Relaxed structures: Fm-3m RbCl(100) on I41/amd HfSiO4(110)

4 cells of RbCl(100) on 3 of HfSiO4(110), with [01-1] along [1-10]; the film is strained by +0.1% and −3.5% in the plane and +0.5% along its normal. The learned potential PET-MAD placed the film on the substrate, for up to three pairs of terminations. DFT then relaxed up to 6 Å on each side of the interface, with the rest of the substrate held and the rest of the film rigid, and the same atoms of each slab alone.

The strained slab of Fm-3m RbCl(100) alone (24 Cl and 24 Rb atoms), relaxed in r2SCAN+rVV10:
48
Lattice="-7.7998 5.0152 0 -0.9373 -10.0304 0 0 0 30.24" pbc="T T F"
Cl -2.547 -8.168 6.904
Cl -6.445 -5.661 6.909
Rb -3.286 -5.034 6.909
Rb -7.183 -2.533 6.919
Cl -4.024 -1.899 6.912
Rb -0.865 -1.271 6.913
Cl -7.93 0.608 6.914
Rb -4.772 1.237 6.924
Rb -2.54 -8.181 10.173
Rb -6.439 -5.669 10.177
Cl -3.281 -5.041 10.167
Cl -7.185 -2.534 10.174
Rb -4.026 -1.908 10.179
Cl -0.863 -1.283 10.17
Rb -7.921 0.597 10.186
Cl -4.762 1.23 10.177
Cl -2.538 -8.17 13.475
Cl -6.437 -5.662 13.475
Rb -3.278 -5.035 13.475
Rb -7.178 -2.527 13.475
Cl -4.019 -1.901 13.475
Rb -0.86 -1.274 13.475
Cl -7.919 0.607 13.475
Rb -4.76 1.234 13.475
Rb -2.538 -8.17 16.769
Rb -6.437 -5.662 16.769
Cl -3.278 -5.035 16.769
Cl -7.178 -2.527 16.769
Rb -4.019 -1.901 16.769
Cl -0.86 -1.274 16.769
Rb -7.919 0.607 16.769
Cl -4.76 1.234 16.769
Cl -2.532 -8.161 20.076
Cl -6.432 -5.653 20.076
Rb -3.27 -5.026 20.064
Rb -7.17 -2.519 20.064
Cl -4.013 -1.892 20.076
Rb -0.852 -1.265 20.064
Cl -7.913 0.616 20.076
Rb -4.751 1.243 20.064
Rb -2.539 -8.163 23.334
Rb -6.439 -5.656 23.334
Cl -3.281 -5.028 23.336
Cl -7.181 -2.52 23.336
Rb -4.02 -1.894 23.334
Cl -0.862 -1.266 23.336
Rb -7.92 0.613 23.334
Cl -4.762 1.241 23.336
